Relaxed structures from a DFT study of NiI adsorbed on Ni(111)

They can include metastable forms and reference structures, such as a clean host or a free molecule. Learned potentials proposed many of the starting structures, and made any amorphous part.

A slab (INi65, net moment 40.3 μB), relaxed in rev-vdW-DF2 with the first 32 atoms held:
66
Lattice="9.8909 0 0 -4.9455 8.5658 0 0 0 22.5" pbc="T T F"
Ni 0 0 6
Ni 2.473 0 6
Ni 4.946 0 6
Ni 7.418 0 6
Ni -1.236 2.141 6
Ni 1.236 2.141 6
Ni 3.709 2.141 6
Ni 6.182 2.141 6
Ni -2.473 4.283 6
Ni 0 4.283 6
Ni 2.473 4.283 6
Ni 4.946 4.283 6
Ni -3.709 6.424 6
Ni -1.236 6.424 6
Ni 1.236 6.424 6
Ni 3.709 6.424 6
Ni 0 1.428 8.019
Ni 2.473 1.428 8.019
Ni 4.946 1.428 8.019
Ni 7.418 1.428 8.019
Ni -1.236 3.569 8.019
Ni 1.236 3.569 8.019
Ni 3.709 3.569 8.019
Ni 6.182 3.569 8.019
Ni -2.473 5.71 8.019
Ni 0 5.71 8.019
Ni 2.473 5.71 8.019
Ni 4.946 5.71 8.019
Ni -3.709 7.852 8.019
Ni -1.236 7.852 8.019
Ni 1.236 7.852 8.019
Ni 3.709 7.852 8.019
Ni 1.248 0.709 10.021
Ni 3.701 0.703 10.049
Ni 6.184 0.714 10.031
Ni 8.656 0.718 10.026
Ni 0 2.851 10.034
Ni 2.478 2.851 10.025
Ni 4.951 2.853 10.028
Ni 7.419 2.859 10.027
Ni -1.231 4.995 10.038
Ni 1.236 4.992 10.039
Ni 3.713 4.992 10.027
Ni -2.474 7.139 10.049
Ni 0.002 7.136 10.031
Ni 2.477 7.141 10.034
Ni 4.955 7.128 10.024
Ni 6.19 5.011 10.056
Ni 7.413 0 12.044
Ni 6.189 2.142 12.03
Ni 1.263 2.17 12.022
Ni 3.729 2.153 12.024
Ni -2.463 4.266 12.034
Ni 2.481 4.28 12.03
Ni 4.947 4.273 12.03
Ni -1.21 6.409 12.027
Ni 1.241 6.418 12.033
Ni 3.693 6.403 12.015
Ni 4.904 8.538 11.971
Ni 0.024 8.564 12.027
Ni 2.514 0.015 12.089
Ni 8.642 2.15 12.062
Ni 0.005 4.272 12.057
Ni 6.181 6.4 12.101
Ni 0.119 1.308 13.826
I -3.451 7.806 14.349

A slab (INi65, net moment 40.4 μB), relaxed in rev-vdW-DF2 with the first 32 atoms held:
66
Lattice="9.8909 0 0 -4.9455 8.5658 0 0 0 22.5" pbc="T T F"
Ni 0 0 6
Ni 2.473 0 6
Ni 4.946 0 6
Ni 7.418 0 6
Ni -1.236 2.141 6
Ni 1.236 2.141 6
Ni 3.709 2.141 6
Ni 6.182 2.141 6
Ni -2.473 4.283 6
Ni 0 4.283 6
Ni 2.473 4.283 6
Ni 4.946 4.283 6
Ni -3.709 6.424 6
Ni -1.236 6.424 6
Ni 1.236 6.424 6
Ni 3.709 6.424 6
Ni 0 1.428 8.019
Ni 2.473 1.428 8.019
Ni 4.946 1.428 8.019
Ni 7.418 1.428 8.019
Ni -1.236 3.569 8.019
Ni 1.236 3.569 8.019
Ni 3.709 3.569 8.019
Ni 6.182 3.569 8.019
Ni -2.473 5.71 8.019
Ni 0 5.71 8.019
Ni 2.473 5.71 8.019
Ni 4.946 5.71 8.019
Ni -3.709 7.852 8.019
Ni -1.236 7.852 8.019
Ni 1.236 7.852 8.019
Ni 3.709 7.852 8.019
Ni 1.248 0.709 10.043
Ni 3.703 0.708 10.043
Ni 6.185 0.712 10.028
Ni 8.661 0.704 10.039
Ni 0.004 2.852 10.033
Ni 2.476 2.856 10.033
Ni 4.95 2.855 10.031
Ni 7.42 2.85 10.026
Ni -1.234 4.983 10.009
Ni 1.239 5.002 10.041
Ni 3.713 4.997 10.032
Ni -2.479 7.142 10.028
Ni 0.009 7.137 10.016
Ni 2.475 7.135 10.042
Ni 6.186 5.011 10.052
Ni 4.954 7.132 10.05
Ni -1.244 6.365 11.944
Ni 4.975 0.041 12.022
Ni 7.421 0.001 12.046
Ni 9.877 0.013 12.031
Ni -1.233 2.14 12.032
Ni 6.188 2.146 12.029
Ni 1.237 2.156 12.025
Ni 3.714 2.162 12.027
Ni 0.007 4.276 12.038
Ni 2.474 4.289 12.036
Ni 4.943 4.28 12.031
Ni 7.422 4.251 12.018
Ni 3.7 6.421 12.035
Ni 2.488 0.022 12.094
Ni 1.247 6.425 12.087
Ni 6.18 6.411 12.115
Ni -0.294 7.199 13.811
I -2.759 7.412 14.393

A slab (INi65, net moment 40.4 μB), relaxed in rev-vdW-DF2 with the first 32 atoms held:
66
Lattice="9.8909 0 0 -4.9455 8.5658 0 0 0 22.5" pbc="T T F"
Ni 0 0 6
Ni 2.473 0 6
Ni 4.946 0 6
Ni 7.418 0 6
Ni -1.236 2.141 6
Ni 1.236 2.141 6
Ni 3.709 2.141 6
Ni 6.182 2.141 6
Ni -2.473 4.283 6
Ni 0 4.283 6
Ni 2.473 4.283 6
Ni 4.946 4.283 6
Ni -3.709 6.424 6
Ni -1.236 6.424 6
Ni 1.236 6.424 6
Ni 3.709 6.424 6
Ni 0 1.428 8.019
Ni 2.473 1.428 8.019
Ni 4.946 1.428 8.019
Ni 7.418 1.428 8.019
Ni -1.236 3.569 8.019
Ni 1.236 3.569 8.019
Ni 3.709 3.569 8.019
Ni 6.182 3.569 8.019
Ni -2.473 5.71 8.019
Ni 0 5.71 8.019
Ni 2.473 5.71 8.019
Ni 4.946 5.71 8.019
Ni -3.709 7.852 8.019
Ni -1.236 7.852 8.019
Ni 1.236 7.852 8.019
Ni 3.709 7.852 8.019
Ni 1.24 0.712 10.028
Ni 3.715 0.704 10.038
Ni 6.193 0.709 10.043
Ni 8.648 0.708 10.043
Ni 0.004 2.855 10.03
Ni 2.475 2.85 10.026
Ni 4.95 2.852 10.033
Ni 7.421 2.856 10.032
Ni -1.232 4.997 10.032
Ni 3.712 4.983 10.009
Ni 6.184 5.002 10.041
Ni -2.47 7.135 10.042
Ni 2.466 7.143 10.028
Ni 4.955 7.137 10.016
Ni 1.24 5.011 10.052
Ni 0.009 7.132 10.05
Ni 3.702 6.364 11.943
Ni 0.03 0.041 12.022
Ni 2.476 0.001 12.046
Ni 4.932 0.013 12.031
Ni 1.243 2.146 12.028
Ni 3.713 2.14 12.031
Ni -1.232 2.162 12.026
Ni 6.182 2.156 12.025
Ni -2.472 4.289 12.036
Ni -0.002 4.28 12.031
Ni 2.477 4.251 12.018
Ni 4.953 4.276 12.038
Ni -1.246 6.421 12.034
Ni 7.434 0.022 12.094
Ni -3.699 6.425 12.088
Ni 1.234 6.411 12.114
Ni 4.646 7.201 13.812
I 2.182 7.408 14.391

A slab (INi65, net moment 40.3 μB), relaxed in rev-vdW-DF2 with the first 32 atoms held:
66
Lattice="9.8909 0 0 -4.9455 8.5658 0 0 0 22.5" pbc="T T F"
Ni 0 0 6
Ni 2.473 0 6
Ni 4.946 0 6
Ni 7.418 0 6
Ni -1.236 2.141 6
Ni 1.236 2.141 6
Ni 3.709 2.141 6
Ni 6.182 2.141 6
Ni -2.473 4.283 6
Ni 0 4.283 6
Ni 2.473 4.283 6
Ni 4.946 4.283 6
Ni -3.709 6.424 6
Ni -1.236 6.424 6
Ni 1.236 6.424 6
Ni 3.709 6.424 6
Ni 0 1.428 8.019
Ni 2.473 1.428 8.019
Ni 4.946 1.428 8.019
Ni 7.418 1.428 8.019
Ni -1.236 3.569 8.019
Ni 1.236 3.569 8.019
Ni 3.709 3.569 8.019
Ni 6.182 3.569 8.019
Ni -2.473 5.71 8.019
Ni 0 5.71 8.019
Ni 2.473 5.71 8.019
Ni 4.946 5.71 8.019
Ni -3.709 7.852 8.019
Ni -1.236 7.852 8.019
Ni 1.236 7.852 8.019
Ni 3.709 7.852 8.019
Ni 1.24 0.71 10.033
Ni 3.716 0.708 10.034
Ni 6.185 0.711 10.037
Ni 8.653 0.708 10.035
Ni 0.003 2.854 10.033
Ni 2.477 2.853 10.034
Ni 4.952 2.853 10.031
Ni -1.237 4.983 10.017
Ni 1.24 4.998 10.034
Ni 3.715 4.995 10.031
Ni 6.191 4.998 10.049
Ni -2.481 7.138 10.016
Ni 0.006 7.136 10.017
Ni 2.477 7.135 10.036
Ni 7.421 2.865 10.054
Ni 4.959 7.128 10.054
Ni -1.234 6.42 11.937
Ni -0.004 0.01 12.032
Ni 2.476 0.02 12.025
Ni -1.226 2.127 12.033
Ni 1.242 2.139 12.033
Ni 3.713 2.142 12.033
Ni 6.182 2.132 12.034
Ni 0.026 4.269 12.027
Ni 2.479 4.277 12.033
Ni 4.931 4.27 12.025
Ni 3.705 6.423 12.034
Ni 4.961 0.023 12.058
Ni 7.426 4.245 12.091
Ni 1.27 6.417 12.054
Ni 6.155 6.442 12.09
Ni 2.475 8.563 12.051
Ni -0.143 7.042 13.834
I -2.375 5.768 14.281
